Relaxed crystal structures

V2Mn3CoGa2 (R3m), relaxed in r2SCAN:
{"group": "R3m", "cell": {"a": 4.237, "c": 20.632}, "sites": [["V", "3a", 0, 0, 0], ["V", "3a", 0, 0, 0.5018], ["Mn", "3a", 0, 0, 0.1251], ["Mn", "3a", 0, 0, 0.3786], ["Mn", "3a", 0, 0, 0.6272], ["Co", "3a", 0, 0, 0.8753], ["Ga", "3a", 0, 0, 0.2497], ["Ga", "3a", 0, 0, 0.754]]}
